Relaxed surfaces of Lu5CuPd2 (I4/mcm)

Miller indices refer to the conventional cell with roughly a = 7.4 Å, c = 13.2 Å. A slab's termination, or an adsorbate's site, needn't be the most stable one. Unless it was free, the lattice is the bulk crystal's, which may come from another functional.

A (001) slab (4 Cu, 20 Lu and 8 Pd atoms), relaxed in r2SCAN with the first 16 atoms held:
32
Lattice="7.3483 0 0 0 7.3483 0 0 0 27.3045" pbc="T T F"
Lu 0 0 10.981
Pd 2.685 0.989 10.981
Pd 6.359 2.685 10.981
Lu 3.674 3.674 10.981
Pd 0.989 4.663 10.981
Pd 4.663 6.359 10.981
Lu 4.881 1.207 12.962
Lu 1.207 2.468 12.962
Lu 6.142 4.881 12.962
Lu 2.468 6.142 12.962
Cu 0 0 14.342
Cu 3.674 3.674 14.342
Lu 2.468 1.207 15.722
Lu 6.142 2.468 15.722
Lu 1.207 4.881 15.722
Lu 4.881 6.142 15.722
Cu 0 0 8.226
Cu 3.674 3.674 8.226
Lu 4.942 1.268 9.034
Lu 1.268 2.406 9.034
Lu 6.08 4.942 9.034
Lu 2.406 6.08 9.034
Lu 0 0 17.609
Lu 3.674 3.674 17.609
Pd 4.663 0.988 17.806
Pd 0.988 2.686 17.806
Pd 6.36 4.663 17.806
Pd 2.686 6.36 17.806
Lu 2.43 1.244 19.612
Lu 6.104 2.43 19.612
Lu 1.244 4.918 19.612
Lu 4.918 6.104 19.612

A (001) slab (4 Cu, 20 Lu and 8 Pd atoms), relaxed in r2SCAN:
32
Lattice="7.3483 0 0 0 7.3483 0 0 0 28.6847" pbc="T T F"
Cu 0 0 8.205
Lu 2.415 1.275 9.049
Lu 6.073 2.415 9.049
Lu 1.275 4.933 9.049
Lu 4.933 6.073 9.049
Lu 0 0 10.943
Pd 4.632 1 10.916
Pd 1 2.716 10.916
Pd 6.348 4.632 10.916
Pd 2.716 6.348 10.916
Lu 3.674 3.674 11.187
Lu 2.407 1.145 12.965
Lu 6.203 2.407 12.965
Lu 1.145 4.942 12.965
Lu 4.942 6.203 12.965
Cu 0 0 14.344
Cu 3.674 3.674 14.34
Lu 4.819 1.268 15.72
Lu 1.268 2.529 15.72
Lu 6.081 4.819 15.72
Lu 2.529 6.081 15.72
Lu 0 0 17.498
Lu 3.674 3.674 17.742
Pd 2.674 0.958 17.768
Pd 6.391 2.674 17.768
Pd 0.958 4.674 17.768
Pd 4.674 6.391 17.768
Lu 4.949 1.259 19.636
Lu 1.259 2.399 19.636
Lu 6.089 4.949 19.636
Lu 2.399 6.089 19.636
Cu 3.674 3.674 20.48

A (105) slab (10 Cu, 50 Lu and 20 Pd atoms), relaxed in r2SCAN with the first 40 atoms held:
80
Lattice="7.3483 0 0 -3.6741 19.562 0 0 0 29.943" pbc="T T F"
Lu -2.468 14.283 11.841
Pd 0.989 0.241 11.931
Cu 3.674 9.226 12.222
Pd 0.989 18.21 12.514
Lu 4.881 4.168 12.603
Lu 2.468 12.017 12.67
Lu 3.674 17.281 12.854
Lu 1.207 2.984 13.037
Lu -1.207 10.833 13.104
Pd -0.989 16.353 13.193
Cu 0 5.775 13.485
Pd 2.685 14.76 13.776
Lu 6.142 0.717 13.866
Lu 1.207 8.567 13.933
Lu 0 13.831 14.116
Lu -1.207 19.095 14.299
Lu 4.881 7.383 14.366
Pd 4.663 12.902 14.456
Cu 3.674 2.325 14.747
Pd 0.989 11.309 15.039
Lu 1.207 16.829 15.129
Lu 2.468 5.116 15.196
Lu 3.674 10.381 15.379
Lu 6.142 3.932 15.629
Lu -2.468 15.645 15.562
Pd -0.989 9.452 15.718
Cu 3.674 18.436 16.01
Pd 2.685 7.859 16.302
Lu 2.468 13.379 16.391
Lu 1.207 1.666 16.458
Lu 0 6.93 16.641
Lu -1.207 12.194 16.824
Lu 4.881 0.482 16.891
Pd 4.663 6.002 16.981
Cu 0 14.986 17.273
Pd 0.989 4.408 17.564
Lu 1.207 9.928 17.654
Lu -1.207 17.778 17.721
Lu 3.674 3.48 17.904
Lu 4.881 8.744 18.087
Lu -1.149 6.391 7.816
Lu 2.373 5.202 8.283
Pd -1.155 9.118 8.714
Lu 3.55 8.322 8.798
Lu 4.951 2.938 9.074
Pd 0.98 7.37 9.318
Lu 1.247 1.802 9.489
Pd 4.632 5.687 9.862
Lu 4.847 11.036 10.199
Lu 2.413 18.962 10.288
Lu 1.123 10.032 10.48
Lu -0.007 4.836 10.557
Pd 2.696 3.762 10.657
Lu -1.206 17.825 10.703
Pd 6.38 2.116 11.21
Lu -1.336 7.832 11.174
Cu -0.083 12.619 11.36
Lu 1.234 15.294 11.436
Lu 3.686 1.231 11.732
Lu 2.534 6.617 11.651
Cu 3.59 11.577 18.11
Pd 6.39 2.573 18.278
Lu 2.401 16.469 18.252
Pd 2.704 0.901 18.837
Lu 2.393 6.388 18.92
Lu -2.571 14.183 18.977
Lu 3.631 19.491 19.049
Cu -0.009 7.885 19.224
Lu 6.065 5.344 19.302
Lu 1.195 13.142 19.292
Pd 0.926 18.551 19.616
Pd -2.68 16.873 20.071
Lu 1.257 2.856 20.153
Lu 4.929 1.808 20.531
Cu 3.655 4.364 20.483
Lu -0.1 15.936 20.462
Pd 2.54 15.116 20.682
Lu -1.324 19 21.272
Cu -0.032 0.82 21.668
Lu 2.537 17.798 21.683

A (112) slab (6 Cu, 30 Lu and 12 Pd atoms), relaxed in r2SCAN with the first 18 atoms held:
48
Lattice="8.4964 0 0 0 10.392 0 0 0 27.5733" pbc="T T F"
Lu 2.141 0 11.731
Lu 2.141 5.196 11.731
Lu 4.254 2.598 12.237
Lu 7.481 0.892 12.575
Lu 7.481 4.304 12.575
Pd 1.407 2.598 12.68
Lu 3.163 7.794 13.648
Cu 4.8 0 13.787
Cu 4.8 5.196 13.787
Pd 0.552 6.396 13.787
Pd 0.552 9.192 13.787
Lu 6.438 7.794 13.925
Pd 8.193 2.598 14.893
Lu 2.12 0.892 14.998
Lu 2.12 4.304 14.998
Lu 5.347 2.598 15.336
Lu 7.46 0 15.842
Lu 7.46 5.196 15.842
Lu 6.572 5.824 8.175
Lu 6.573 9.764 8.176
Lu 2.56 5.979 8.581
Lu 2.56 9.609 8.581
Pd 4.852 7.794 8.758
Pd 4.259 1.149 9.558
Pd 4.259 4.047 9.558
Lu 1.734 2.598 9.67
Lu 6.751 2.598 9.687
Cu 8.494 0.261 9.869
Cu 8.494 4.935 9.869
Pd 2.735 7.794 10.703
Lu 8.359 7.794 10.878
Lu 5.18 6.116 11.088
Lu 5.18 9.472 11.088
Lu 4.421 6.116 16.486
Lu 4.421 9.472 16.486
Lu 1.241 7.794 16.696
Pd 6.866 7.794 16.871
Cu 1.107 0.261 17.704
Cu 1.107 4.935 17.704
Lu 2.849 2.598 17.886
Lu 7.867 2.598 17.904
Pd 5.342 1.149 18.015
Pd 5.342 4.047 18.016
Pd 4.749 7.794 18.815
Lu 7.041 5.979 18.992
Lu 7.041 9.609 18.992
Lu 3.029 5.824 19.398
Lu 3.028 9.764 19.398

A (102) slab (10 Cu, 50 Lu and 20 Pd atoms), relaxed in r2SCAN:
80
Lattice="7.3483 0 0 0 19.9185 0 0 0 26.4947" pbc="T T F"
Pd 6.191 3.427 7.659
Pd 1.157 13.386 7.659
Lu 6.171 0.4 7.91
Lu 1.177 10.359 7.91
Lu 3.566 2.795 8.223
Lu 4.92 5.855 8.199
Lu 3.783 12.755 8.223
Lu 2.429 15.814 8.199
Lu 5.054 9.525 8.71
Lu 2.294 19.485 8.71
Cu 7.344 7.816 8.758
Cu 0.004 17.776 8.758
Pd 0.942 2.059 8.886
Lu 1.089 5.064 8.853
Pd 6.406 12.018 8.886
Lu 6.259 15.023 8.853
Pd 4.547 0.792 10.077
Pd 2.802 10.751 10.077
Lu 2.509 7.78 10.174
Lu 4.839 17.739 10.174
Lu 6.093 3.204 10.398
Lu 1.256 13.163 10.398
Cu 3.557 4.955 10.551
Cu 3.791 14.915 10.551
Lu 7.252 0.088 10.973
Lu 6.101 6.86 10.997
Lu 0.096 10.048 10.973
Lu 1.247 16.819 10.997
Lu 2.378 2.241 11.366
Lu 4.971 12.2 11.366
Pd 4.706 9.298 11.551
Pd 2.643 19.258 11.551
Lu 1.18 5.056 12.465
Lu 6.168 15.016 12.465
Pd 1.021 8.003 12.653
Pd 6.328 17.962 12.653
Lu 4.781 0.484 13.155
Cu 7.269 2.269 13.247
Lu 3.674 7.248 13.247
Lu 2.567 10.443 13.155
Cu 0.079 12.228 13.247
Lu 3.674 17.208 13.247
Lu 4.781 4.054 13.339
Lu 2.567 14.013 13.339
Pd 6.328 6.494 13.842
Pd 1.021 16.453 13.842
Lu 6.168 9.44 14.03
Lu 1.18 19.4 14.03
Pd 2.643 5.198 14.944
Pd 4.706 15.158 14.944
Lu 2.378 2.297 15.128
Lu 4.971 12.256 15.128
Lu 7.252 4.449 15.522
Lu 1.247 7.637 15.497
Lu 0.096 14.408 15.522
Lu 6.101 17.596 15.497
Cu 3.791 9.541 15.944
Cu 3.557 19.501 15.944
Lu 6.093 1.334 16.097
Lu 1.256 11.293 16.097
Lu 4.839 6.717 16.32
Lu 2.509 16.676 16.32
Pd 4.547 3.746 16.417
Pd 2.802 13.705 16.417
Pd 0.942 2.479 17.608
Lu 6.259 9.433 17.642
Pd 6.406 12.438 17.608
Lu 1.089 19.392 17.642
Cu 0.004 6.68 17.737
Cu 7.344 16.64 17.737
Lu 2.294 4.971 17.784
Lu 5.054 14.931 17.784
Lu 3.566 1.742 18.271
Lu 2.429 8.642 18.295
Lu 3.783 11.701 18.271
Lu 4.92 18.601 18.295
Lu 6.171 4.138 18.584
Lu 1.177 14.097 18.584
Pd 6.191 1.11 18.836
Pd 1.157 11.07 18.836
